Relaxed structures from a DFT study of a free-standing (010) film of 4 cation layers cut from antipolar orthorhombic (Pbca) Hf0.5Zr0.5O2; indexed on a 10.0 × 5.2 × 5.1 Å cell, Hf and Zr in alternate planes, bare

They can include metastable forms, forms that only their symmetry keeps from distorting, and reference structures, such as a clean host or a free molecule. Many lattices were held, and may come from another functional. Learned potentials proposed many of the starting structures, and made any amorphous part.

A film (8 Hf, 32 O and 8 Zr atoms), relaxed in r2SCAN+rVV10:
48
Lattice="5.0634 0 0 0 10.0227 0 0 0 23.9" pbc="T T F"
O 2.425 4.905 7.006
O 0.086 9.917 7.005
O 2.413 2.13 7.058
O 0.1 7.141 7.058
Hf 1.21 1.036 8.114
Zr 3.251 3.522 8.148
Hf 1.302 6.047 8.116
Zr 4.324 8.533 8.147
O 4.719 2.178 8.768
O 2.855 7.19 8.769
O 4.955 4.816 9.158
O 2.619 9.828 9.157
O 2.399 4.852 9.603
O 0.112 9.863 9.602
O 2.156 2.364 9.73
O 0.354 7.375 9.73
Zr 3.804 1.148 10.421
Zr 3.771 6.16 10.422
Hf 1.13 3.866 10.856
Hf 1.38 8.878 10.855
O 4.409 2.876 11.389
O 3.165 7.888 11.389
O 2.561 0.255 11.917
O 5.013 5.266 11.918
O 0.048 0.266 12.026
O 2.462 5.278 12.026
O 1.872 2.849 12.489
O 0.639 7.86 12.488
Zr 3.648 3.834 13.066
Zr 3.926 8.846 13.065
Hf 1.301 1.143 13.508
Hf 1.211 6.154 13.507
O 4.765 2.376 14.176
O 2.811 7.387 14.177
O 4.88 4.872 14.327
O 2.695 9.883 14.327
O 2.347 4.848 14.793
O 0.165 9.859 14.794
O 2.235 2.231 15.1
O 0.278 7.242 15.1
Hf 0.744 3.554 15.691
Hf 1.769 8.565 15.692
Zr 3.762 1.056 15.868
Zr 3.814 6.067 15.868
O 4.997 2.176 16.848
O 2.58 7.188 16.849
O 5.001 4.921 16.895
O 2.575 9.933 16.895

A film (8 Hf, 32 O and 8 Zr atoms), relaxed in r2SCAN+rVV10:
48
Lattice="5.0634 0 0 0 10.0227 0 0 0 24" pbc="T T F"
O 4.943 5.003 7.019
O 2.65 10.014 7.019
O 2.241 2.813 7.25
O 0.289 7.825 7.25
Zr 3.781 3.795 8.015
Zr 3.812 8.807 8.014
Hf 1.589 1.23 8.228
Hf 0.94 6.241 8.228
O 4.743 2.132 8.628
O 2.851 7.143 8.627
O 2.388 4.848 9.296
O 0.141 9.859 9.296
O 4.95 4.848 9.542
O 2.643 9.859 9.541
O 2.166 2.26 9.946
O 0.365 7.271 9.946
Zr 3.969 1.167 10.482
Zr 3.624 6.178 10.482
Hf 1.23 3.872 10.839
Hf 1.3 8.883 10.839
O 4.508 2.913 11.374
O 3.085 7.925 11.374
O 0.179 0.281 11.87
O 2.351 5.293 11.87
O 2.696 0.264 12.146
O 4.898 5.275 12.147
O 1.968 2.896 12.59
O 0.563 7.907 12.59
Zr 3.759 3.845 13.162
Zr 3.836 8.857 13.162
Hf 1.439 1.166 13.517
Hf 1.092 6.177 13.517
O 4.736 2.25 14.056
O 2.859 7.261 14.056
O 2.395 4.843 14.456
O 0.136 9.854 14.456
O 4.927 4.847 14.719
O 2.668 9.859 14.719
O 2.211 2.158 15.307
O 0.322 7.168 15.308
Zr 4.15 1.211 15.817
Zr 3.446 6.223 15.817
Hf 1.233 3.786 15.92
Hf 1.299 8.797 15.92
O 4.781 2.813 16.753
O 2.815 7.825 16.753
O 2.356 4.972 16.981
O 0.179 9.985 16.981

A film (8 Hf, 32 O and 8 Zr atoms), relaxed in r2SCAN+rVV10:
48
Lattice="5.0634 0 0 0 10.0227 0 0 0 24" pbc="T T F"
O 2.422 4.881 7.011
O 0.103 9.892 7.011
O 2.422 2.11 7.087
O 0.103 7.121 7.088
Hf 1.218 1.008 8.136
Hf 1.308 6.02 8.138
Zr 3.267 3.508 8.16
Zr 4.322 8.519 8.161
O 4.727 2.152 8.776
O 2.862 7.163 8.778
O 4.976 4.81 9.222
O 2.614 9.822 9.22
O 2.419 4.82 9.581
O 0.108 9.832 9.581
O 2.166 2.346 9.779
O 0.36 7.358 9.78
Zr 3.848 1.146 10.446
Zr 3.741 6.157 10.447
Hf 1.181 3.853 10.887
Hf 1.346 8.864 10.887
O 4.451 2.891 11.371
O 3.139 7.903 11.371
O 0.108 0.266 11.958
O 2.419 5.278 11.958
O 2.61 0.226 12.053
O 4.981 5.237 12.054
O 1.943 2.851 12.561
O 0.584 7.862 12.561
Zr 3.749 3.853 13.133
Zr 3.843 8.865 13.132
Hf 1.369 1.132 13.497
Hf 1.159 6.144 13.498
O 4.679 2.209 14.043
O 2.914 7.221 14.043
O 2.421 4.796 14.488
O 0.108 9.807 14.488
O 4.957 4.828 14.646
O 2.635 9.84 14.646
O 2.149 2.111 15.343
O 0.38 7.121 15.344
Zr 4.122 1.209 15.819
Zr 3.471 6.22 15.819
Hf 1.236 3.784 15.931
Hf 1.294 8.795 15.93
O 4.732 2.838 16.719
O 2.861 7.85 16.72
O 2.351 4.988 16.989
O 0.182 10.001 16.989
